Relaxed point defects in FeGe2 (I4/mcm)

Each is one defect in a periodic cell, named by the atoms that it adds and removes. Nearby atoms may have rearranged, and its site needn't be the most stable one. Unless it was free, the lattice is the bulk crystal's, which may come from another functional.

One Fe vacancy (Fe15Ge32, net moment 2.7 μB), relaxed in r2SCAN:
47
Lattice="5.9114 -5.9114 -4.9179 -5.9114 -5.9114 -4.9179 -5.9114 5.9114 -4.9179" pbc="T T T"
Ge -3.922 -6.836 -12.241
Ge -4.987 -3.922 -12.241
Fe -8.864 -2.953 -11.065
Fe -2.953 -2.958 -11.065
Ge -0.924 -9.834 -9.889
Ge -2.045 -6.834 -9.863
Ge -4.989 -2.045 -9.863
Ge -1.989 -0.924 -9.889
Ge -3.871 -5.002 -9.84
Ge -6.82 -3.871 -9.84
Ge -0.899 -3.851 -9.849
Ge -7.972 -0.899 -9.849
Fe 0 -5.911 -8.606
Fe -2.932 -2.932 -8.606
Fe -5.911 0 -8.606
Ge -0.899 -7.972 -7.363
Ge -3.871 -6.82 -7.373
Ge -5.002 -3.871 -7.373
Ge 0.899 -3.851 -7.363
Ge -3.851 -0.899 -7.363
Ge -7.972 0.899 -7.363
Ge 2.045 -6.834 -7.35
Ge -2.045 -4.989 -7.35
Ge -6.834 -2.045 -7.35
Ge -0.924 -1.989 -7.324
Ge -1.989 0.924 -7.324
Ge -4.989 2.045 -7.35
Fe 0 0 -6.188
Fe 0 -5.911 -6.147
Fe -2.958 -2.953 -6.147
Fe 2.953 -2.958 -6.147
Fe -5.911 0 -6.147
Ge -3.922 -4.987 -4.971
Ge -4.987 3.922 -4.971
Ge 2.06 -5.012 -4.931
Ge -0.922 -3.866 -4.945
Ge -5.012 -2.06 -4.931
Ge 0.909 -2.04 -4.922
Ge -2.04 -0.909 -4.922
Ge -3.866 0.922 -4.945
Fe -2.979 -2.979 -3.688
Fe 2.979 -2.979 -3.688
Fe 0 0 -3.688
Fe -2.979 2.979 -3.688
Ge -0.909 -2.04 -2.455
Ge -2.04 0.909 -2.455
Fe 0 0 -1.189

One Ge vacancy (Fe16Ge31), relaxed in r2SCAN:
47
Lattice="5.9114 -5.9114 -4.9179 -5.9114 -5.9114 -4.9179 -5.9114 5.9114 -4.9179" pbc="T T T"
Fe -5.908 -5.908 -13.523
Ge -4.984 -3.825 -12.388
Ge -3.858 -6.814 -12.295
Fe -2.952 -8.864 -11.066
Fe -5.906 -5.889 -11.065
Fe -8.845 -2.95 -11.065
Fe -2.953 -2.954 -11.063
Ge -1.162 -10.029 -9.836
Ge -1.921 -6.869 -9.836
Ge -3.834 -5.015 -9.836
Ge -0.903 -3.851 -9.836
Ge -6.796 -3.84 -9.836
Ge -4.995 -2.039 -9.836
Ge -7.971 -0.878 -9.836
Ge -2.061 -0.94 -9.836
Fe -2.952 -8.864 -8.605
Fe -5.906 -5.889 -8.607
Fe -0.03 -5.835 -8.572
Fe -8.845 -2.95 -8.607
Fe -2.953 -2.954 -8.609
Fe -5.91 0.002 -8.609
Ge -0.869 -7.94 -7.47
Ge 1.996 -6.871 -7.493
Ge -3.858 -6.814 -7.377
Ge -2.044 -4.999 -7.377
Ge 0.924 -3.853 -7.375
Ge -0.898 -2.032 -7.379
Ge -7.955 0.912 -7.377
Ge -4.988 2.058 -7.379
Ge -4.984 -3.825 -7.284
Ge -6.781 -2.028 -7.284
Ge -3.915 -0.959 -7.261
Ge -2.076 0.88 -7.291
Fe -2.88 -2.986 -6.182
Fe -5.942 0.076 -6.182
Fe -5.908 -5.908 -6.148
Fe 0.001 -5.909 -6.145
Ge 2.016 -5.017 -4.918
Ge -3.914 -4.876 -4.918
Ge -0.895 -3.859 -4.918
Ge 0.927 -2.028 -4.918
Ge -2.091 -0.953 -4.918
Ge -3.908 0.865 -4.918
Ge -4.983 3.883 -4.918
Fe -2.88 -2.986 -3.654
Ge -0.898 -2.032 -2.457
Ge -2.076 0.88 -2.545
